Relaxed structures: P-1 HfZrO4(001) [baddeleyite (001)] on I-42d CuBS2(101)

2 cells of HfZrO4(001) on 2 of CuBS2(101), with [100] along [010]; the film is strained by −0.9% and −2.8% in the plane and +1.4% along its normal. The learned potential PET-MAD placed the film on the substrate, for up to three pairs of terminations. DFT then relaxed up to 6 Å on each side of the interface, with the rest of the substrate held and the rest of the film rigid, and the same atoms of each slab alone.

The strained slab of P-1 HfZrO4(001) [baddeleyite (001)] alone (16 Hf, 64 O and 16 Zr atoms), relaxed in r2SCAN+rVV10:
96
Lattice="4.9743 0 0 0 10.2938 0 0 0 34.56" pbc="T T F"
O 4.613 1.623 6.902
O 4.613 6.77 6.902
O 1.836 4.239 7.251
O 1.836 9.386 7.25
Zr 3.413 0.31 7.806
Zr 3.413 5.457 7.806
Hf 0.73 2.82 8.109
Hf 0.73 7.967 8.109
O 2.232 1.619 8.617
O 2.232 6.766 8.617
O 4.154 3.928 9.019
O 4.154 9.075 9.018
O 4.593 1.308 9.5
O 4.593 6.455 9.5
O 1.478 3.569 10.061
O 1.478 8.716 10.06
Hf 3.147 2.456 10.443
Hf 3.147 7.603 10.443
Zr 0.345 5.035 10.833
Zr 0.345 10.182 10.833
O 1.986 1.014 11.209
O 1.986 6.161 11.209
O 3.758 3.933 11.805
O 3.758 9.08 11.805
O 4.28 1.465 12.109
O 4.28 6.612 12.109
O 1.046 4.409 12.815
O 1.046 9.556 12.815
Zr 2.759 0.326 13.097
Zr 2.759 5.473 13.097
Hf 4.888 2.895 13.521
Hf 4.888 8.042 13.521
O 1.616 1.835 13.811
O 1.616 6.982 13.811
O 3.354 4.004 14.519
O 3.354 9.151 14.519
O 3.886 1.36 14.744
O 3.886 6.506 14.744
O 0.653 3.527 15.446
O 0.653 8.674 15.446
Hf 2.353 2.466 15.741
Hf 2.353 7.613 15.741
Zr 4.481 5.033 16.165
Zr 4.481 10.18 16.165
O 1.22 0.95 16.448
O 1.22 6.097 16.448
O 2.927 3.917 17.167
O 2.927 9.064 17.167
O 3.477 1.45 17.395
O 3.477 6.597 17.395
O 0.208 4.42 18.114
O 0.208 9.567 18.114
Zr 1.92 0.337 18.397
Zr 1.92 5.484 18.397
Hf 4.049 2.906 18.82
Hf 4.049 8.053 18.82
O 0.777 1.847 19.11
O 0.777 6.994 19.11
O 2.515 4.015 19.818
O 2.515 9.162 19.818
O 3.048 1.371 20.044
O 3.048 6.518 20.044
O 4.789 3.538 20.745
O 4.789 8.685 20.745
Hf 1.514 2.477 21.04
Hf 1.514 7.624 21.04
Zr 3.643 5.044 21.464
Zr 3.643 10.191 21.464
O 0.382 0.961 21.747
O 0.382 6.108 21.747
O 2.124 3.904 22.452
O 2.124 9.051 22.452
O 2.64 1.436 22.758
O 2.64 6.582 22.758
O 4.42 4.348 23.346
O 4.42 9.494 23.346
Zr 1.082 0.333 23.731
Zr 1.082 5.48 23.731
Hf 3.254 2.912 24.118
Hf 3.254 8.059 24.118
O 4.913 1.784 24.518
O 4.913 6.931 24.518
O 1.806 4.054 25.059
O 1.806 9.201 25.059
O 2.242 1.436 25.546
O 2.242 6.582 25.546
O 4.171 3.75 25.94
O 4.171 8.897 25.94
Hf 0.698 2.549 26.458
Hf 0.698 7.696 26.458
Zr 2.997 5.067 26.752
Zr 2.997 10.214 26.752
O 4.549 1.143 27.334
O 4.549 6.29 27.334
O 1.794 3.756 27.662
O 1.794 8.903 27.662

The interface (20 B, 20 Cu, 16 Hf, 64 O, 40 S and 16 Zr atoms), relaxed in r2SCAN+rVV10:
176
Lattice="4.9743 0 0 0 10.2938 0 0 0 56" pbc="T T F"
S 1.211 3.147 6.57
S 3.699 8.294 6.57
S 3.466 1.064 7.199
S 0.979 6.211 7.199
B 0.268 4.503 7.387
B 2.755 9.65 7.387
B 2.464 2.561 7.875
B 4.951 7.708 7.875
S 3.653 4.152 8.217
S 1.166 9.299 8.217
Cu 4.912 0.728 8.945
Cu 2.424 5.875 8.945
S 1.515 2.241 9.533
S 4.003 7.388 9.533
Cu 0.007 3.855 10.027
Cu 2.494 9.002 10.027
S 3.728 0.425 10.84
S 1.241 5.572 10.84
B 2.484 1.873 11.159
B 4.971 7.02 11.159
S 3.468 3.468 11.694
S 0.981 8.615 11.694
B 2.487 5.055 12.239
B 0 10.202 12.239
S 1.244 1.368 12.553
S 3.731 6.515 12.553
Cu 0 3.083 13.327
Cu 2.487 8.229 13.327
S 1.507 4.67 13.872
S 3.994 9.817 13.872
Cu 2.487 1.11 14.416
Cu 0 6.257 14.416
S 3.731 2.824 15.191
S 1.244 7.971 15.191
B 2.487 4.284 15.505
B 0 9.431 15.505
S 0.981 0.725 16.049
S 3.468 5.872 16.049
B 0 2.312 16.594
B 2.487 7.459 16.594
S 1.244 3.772 16.908
S 3.731 8.919 16.908
Cu 2.487 0.339 17.682
Cu 0 5.486 17.682
S 3.994 1.927 18.227
S 1.507 7.073 18.227
Cu 2.487 3.514 18.771
Cu 0 8.661 18.771
S 1.244 0.081 19.546
S 3.731 5.228 19.546
B 0 1.541 19.86
B 2.487 6.688 19.86
S 0.981 3.128 20.404
S 3.468 8.275 20.404
B 0 4.716 20.948
B 2.487 9.863 20.948
S 3.731 1.029 21.263
S 1.244 6.176 21.263
Cu 2.487 2.743 22.037
Cu 0 7.89 22.037
S 3.995 4.331 22.58
S 1.505 9.481 22.588
Cu 2.465 5.887 23.139
Cu 4.918 0.736 23.155
S 1.226 2.453 23.843
S 3.719 7.616 23.881
B 4.972 3.899 24.207
B 2.491 9.092 24.217
S 3.462 0.346 24.839
S 0.987 5.492 24.78
B 2.402 1.935 25.279
B 0.002 7.138 25.272
S 3.708 3.397 25.603
S 1.212 8.598 25.596
Cu 2.728 5.345 26.138
Cu 4.823 10.217 26.566
S 1.43 1.546 26.867
S 4.283 6.777 26.991
Cu 2.317 7.721 27.212
Cu 0.257 3.245 27.417
O 4.554 9.941 28.573
O 4.663 4.491 28.693
O 2.346 7.317 29.138
Zr 0.834 1.052 29.498
O 2.668 1.968 29.471
Zr 0.726 6.113 29.499
Hf 3.524 8.838 29.886
Hf 3.518 3.588 30.077
O 1.946 4.799 30.307
O 1.873 9.863 30.268
O 0.064 7.655 30.765
O 0.185 2.51 30.912
O 4.554 0.006 31.191
O 4.6 5.188 31.224
O 2.792 8.136 31.861
O 2.871 3.079 32.041
Hf 1.088 4.046 32.232
Hf 1.08 9.184 32.159
Zr 3.924 1.448 32.599
Zr 3.897 6.628 32.581
O 2.204 0.396 32.881
O 2.209 5.569 32.916
O 0.496 2.579 33.606
O 0.48 7.731 33.557
O 4.924 5.042 33.846
O 4.919 10.19 33.839
O 3.198 2.085 34.559
O 3.198 7.232 34.559
Zr 1.485 1.021 34.842
Zr 1.485 6.168 34.842
Hf 4.331 3.599 35.265
Hf 4.331 8.746 35.265
O 2.628 4.658 35.555
O 2.628 9.805 35.555
O 0.89 2.489 36.263
O 0.89 7.636 36.263
O 0.358 5.134 36.489
O 0.358 10.281 36.489
O 3.591 2.966 37.19
O 3.591 8.113 37.19
Hf 1.891 4.027 37.486
Hf 1.891 9.174 37.486
Zr 4.737 1.46 37.91
Zr 4.737 6.607 37.91
O 3.024 0.396 38.192
O 3.024 5.543 38.192
O 1.317 2.576 38.911
O 1.317 7.723 38.911
O 0.767 5.043 39.139
O 0.767 10.19 39.139
O 4.036 2.074 39.858
O 4.036 7.221 39.858
Zr 2.324 1.01 40.141
Zr 2.324 6.157 40.141
Hf 0.195 3.588 40.565
Hf 0.195 8.735 40.565
O 3.466 4.647 40.855
O 3.466 9.794 40.855
O 1.729 2.478 41.563
O 1.729 7.625 41.563
O 1.196 5.123 41.788
O 1.196 10.27 41.788
O 4.429 2.955 42.49
O 4.429 8.102 42.49
Hf 2.729 4.016 42.785
Hf 2.729 9.163 42.785
Zr 0.601 1.449 43.209
Zr 0.601 6.596 43.209
O 3.862 0.385 43.491
O 3.862 5.532 43.491
O 2.12 2.589 44.196
O 2.12 7.736 44.196
O 1.604 5.058 44.502
O 1.604 10.205 44.502
O 4.799 2.146 45.09
O 4.799 7.293 45.09
Zr 3.162 1.014 45.476
Zr 3.162 6.161 45.476
Hf 0.99 3.582 45.862
Hf 0.99 8.728 45.862
O 4.305 4.71 46.263
O 4.305 9.857 46.263
O 2.438 2.439 46.803
O 2.438 7.586 46.803
O 2.002 5.058 47.291
O 2.002 10.205 47.291
O 0.073 2.743 47.685
O 0.073 7.89 47.685
Hf 3.546 3.944 48.202
Hf 3.546 9.091 48.202
Zr 1.248 1.426 48.496
Zr 1.248 6.573 48.496
O 4.67 0.203 49.079
O 4.67 5.35 49.079
O 2.45 2.738 49.407
O 2.45 7.885 49.407

The interface (20 B, 20 Cu, 16 Hf, 64 O, 40 S and 16 Zr atoms), relaxed in r2SCAN+rVV10:
176
Lattice="4.9743 0 0 0 10.2938 0 0 0 56" pbc="T T F"
S 1.211 3.147 6.572
S 3.699 8.294 6.572
S 3.466 1.064 7.202
S 0.979 6.211 7.202
B 0.268 4.503 7.389
B 2.755 9.65 7.389
B 2.464 2.561 7.877
B 4.951 7.708 7.877
S 3.653 4.152 8.22
S 1.166 9.299 8.22
Cu 4.912 0.728 8.947
Cu 2.424 5.875 8.947
S 1.515 2.241 9.535
S 4.003 7.388 9.535
Cu 0.007 3.855 10.029
Cu 2.494 9.002 10.029
S 3.728 0.425 10.842
S 1.241 5.572 10.842
B 2.484 1.873 11.161
B 4.971 7.02 11.161
S 3.468 3.468 11.696
S 0.981 8.615 11.696
B 2.487 5.055 12.241
B 0 10.202 12.241
S 1.244 1.368 12.555
S 3.731 6.515 12.555
Cu 0 3.083 13.329
Cu 2.487 8.229 13.329
S 1.507 4.67 13.874
S 3.994 9.817 13.874
Cu 2.487 1.11 14.418
Cu 0 6.257 14.418
S 3.731 2.824 15.193
S 1.244 7.971 15.193
B 2.487 4.284 15.507
B 0 9.431 15.507
S 0.981 0.725 16.051
S 3.468 5.872 16.051
B 0 2.312 16.596
B 2.487 7.459 16.596
S 1.244 3.772 16.91
S 3.731 8.919 16.91
Cu 2.487 0.339 17.684
Cu 0 5.486 17.684
S 3.994 1.927 18.229
S 1.507 7.073 18.229
Cu 2.487 3.514 18.773
Cu 0 8.661 18.773
S 1.244 0.081 19.548
S 3.731 5.228 19.548
B 0 1.541 19.862
B 2.487 6.688 19.862
S 0.981 3.128 20.406
S 3.468 8.275 20.406
B 0 4.716 20.951
B 2.487 9.863 20.951
S 3.731 1.029 21.265
S 1.244 6.176 21.265
Cu 2.487 2.743 22.04
Cu 0 7.89 22.04
S 3.995 4.331 22.584
S 1.503 9.482 22.585
Cu 2.462 5.886 23.144
Cu 4.923 0.741 23.154
S 1.227 2.458 23.85
S 3.717 7.616 23.882
B 4.972 3.902 24.213
B 2.489 9.093 24.211
S 3.459 0.349 24.829
S 0.987 5.494 24.79
B 2.404 1.936 25.285
B 0.002 7.142 25.276
S 3.713 3.397 25.615
S 1.21 8.603 25.588
Cu 2.735 5.347 26.143
Cu 4.813 10.216 26.542
S 1.434 1.523 26.869
S 4.287 6.791 27.003
Cu 2.311 7.713 27.192
Cu 0.292 3.238 27.424
O 4.582 9.986 28.56
O 4.72 4.514 28.676
O 2.317 7.313 29.113
O 2.659 1.977 29.441
Hf 0.848 1.05 29.513
Hf 0.736 6.108 29.519
Zr 3.541 8.827 29.831
Zr 3.535 3.585 30.034
O 1.979 4.828 30.31
O 1.902 9.874 30.254
O 0.08 7.646 30.751
O 0.209 2.495 30.893
O 4.585 0.034 31.178
O 4.624 5.213 31.216
O 2.823 8.122 31.843
O 2.907 3.065 32.022
Zr 1.124 4.05 32.228
Zr 1.115 9.187 32.151
Hf 3.953 1.447 32.596
Hf 3.922 6.629 32.579
O 2.244 0.405 32.884
O 2.248 5.572 32.923
O 0.513 2.561 33.598
O 0.497 7.712 33.55
O 4.949 5.07 33.839
O 4.945 10.217 33.83
O 3.198 2.096 34.534
O 3.198 7.243 34.534
Hf 1.498 1.035 34.829
Hf 1.498 6.182 34.829
Zr 4.343 3.602 35.253
Zr 4.343 8.749 35.253
O 2.631 4.666 35.535
O 2.631 9.813 35.535
O 0.923 2.486 36.255
O 0.923 7.633 36.255
O 0.374 0.019 36.483
O 0.374 5.166 36.483
O 3.642 2.988 37.201
O 3.642 8.135 37.201
Zr 1.93 4.053 37.484
Zr 1.93 9.199 37.484
Hf 4.776 1.474 37.908
Hf 4.776 6.621 37.908
O 3.073 0.415 38.198
O 3.073 5.562 38.198
O 1.335 2.584 38.906
O 1.335 7.731 38.906
O 0.802 5.086 39.131
O 0.802 10.233 39.131
O 4.036 2.107 39.833
O 4.036 7.254 39.833
Hf 2.336 1.046 40.128
Hf 2.336 6.193 40.128
Zr 0.207 3.613 40.552
Zr 0.207 8.76 40.552
O 3.469 4.677 40.835
O 3.469 9.824 40.835
O 1.761 2.497 41.554
O 1.761 7.644 41.554
O 1.212 0.03 41.782
O 1.212 5.177 41.782
O 4.481 2.999 42.501
O 4.481 8.146 42.501
Zr 2.768 4.064 42.784
Zr 2.768 9.21 42.784
Hf 0.639 1.486 43.207
Hf 0.639 6.633 43.207
O 3.911 0.426 43.497
O 3.911 5.573 43.497
O 2.142 2.614 44.185
O 2.142 7.761 44.185
O 1.639 5.129 44.498
O 1.639 10.276 44.498
O 4.806 2.193 45.067
O 4.806 7.34 45.067
Hf 3.178 1.069 45.464
Hf 3.178 6.216 45.464
Zr 0.989 3.633 45.852
Zr 0.989 8.78 45.852
O 4.322 4.786 46.271
O 4.322 9.933 46.271
O 2.439 2.467 46.789
O 2.439 7.614 46.789
O 2.035 5.117 47.298
O 2.035 10.264 47.298
O 0.068 2.773 47.674
O 0.068 7.92 47.674
Zr 3.576 4.003 48.249
Zr 3.576 9.15 48.249
Hf 1.269 1.477 48.461
Hf 1.269 6.624 48.461
O 4.745 0.247 49.1
O 4.745 5.394 49.1
O 2.47 2.746 49.406
O 2.47 7.893 49.406

The strained slab of P-1 HfZrO4(001) [baddeleyite (001)] alone (16 Hf, 64 O and 16 Zr atoms), relaxed in r2SCAN+rVV10:
96
Lattice="4.9743 0 0 0 10.2938 0 0 0 34.56" pbc="T T F"
O 4.662 4.926 6.893
O 4.662 10.073 6.893
O 2.404 2.27 7.223
O 2.404 7.417 7.223
Hf 0.877 1.048 7.84
Hf 0.877 6.195 7.841
Zr 3.556 3.679 8.054
Zr 3.556 8.826 8.054
O 2.08 4.903 8.62
O 2.08 10.05 8.62
O 0.134 2.575 9.002
O 0.134 7.722 9.002
O 4.69 0.079 9.501
O 4.69 5.226 9.502
O 2.818 2.909 10.044
O 2.818 8.055 10.044
Zr 1.159 4.045 10.443
Zr 1.159 9.192 10.443
Hf 3.945 1.464 10.841
Hf 3.945 6.611 10.841
O 2.318 0.345 11.222
O 2.318 5.492 11.222
O 0.522 2.548 11.804
O 0.522 7.695 11.804
O 0.01 5.063 12.11
O 0.01 10.21 12.11
O 3.217 2.105 12.797
O 3.217 7.252 12.797
Hf 1.516 1.044 13.092
Hf 1.516 6.191 13.092
Zr 4.362 3.611 13.516
Zr 4.362 8.758 13.516
O 2.649 4.675 13.799
O 2.649 9.822 13.799
O 0.942 2.495 14.518
O 0.942 7.642 14.518
O 0.393 0.028 14.746
O 0.393 5.175 14.746
O 3.661 2.998 15.465
O 3.661 8.144 15.465
Zr 1.949 4.062 15.748
Zr 1.949 9.209 15.748
Hf 4.794 1.484 16.171
Hf 4.794 6.63 16.171
O 3.092 0.424 16.461
O 3.092 5.571 16.461
O 1.354 2.593 17.169
O 1.354 7.74 17.169
O 0.821 5.095 17.395
O 0.821 10.242 17.395
O 4.055 2.116 18.096
O 4.055 7.263 18.096
Hf 2.355 1.055 18.391
Hf 2.355 6.202 18.391
Zr 0.226 3.622 18.815
Zr 0.226 8.769 18.815
O 3.488 4.686 19.098
O 3.488 9.833 19.098
O 1.78 2.506 19.817
O 1.78 7.653 19.817
O 1.231 0.039 20.045
O 1.231 5.186 20.045
O 4.499 3.009 20.764
O 4.499 8.155 20.764
Zr 2.787 4.073 21.047
Zr 2.787 9.22 21.047
Hf 0.658 1.495 21.47
Hf 0.658 6.642 21.47
O 3.93 0.435 21.76
O 3.93 5.582 21.76
O 2.161 2.623 22.448
O 2.161 7.77 22.448
O 1.658 5.138 22.761
O 1.658 10.285 22.761
O 4.824 2.202 23.331
O 4.824 7.349 23.331
Hf 3.197 1.078 23.727
Hf 3.197 6.225 23.727
Zr 1.008 3.642 24.115
Zr 1.008 8.789 24.115
O 4.341 4.795 24.534
O 4.341 9.942 24.534
O 2.457 2.476 25.052
O 2.457 7.623 25.052
O 2.054 5.126 25.562
O 2.054 10.273 25.562
O 0.087 2.782 25.937
O 0.087 7.929 25.937
Zr 3.594 4.012 26.512
Zr 3.594 9.159 26.512
Hf 1.288 1.486 26.724
Hf 1.288 6.633 26.724
O 4.763 0.256 27.363
O 4.763 5.403 27.363
O 2.489 2.755 27.669
O 2.489 7.902 27.669
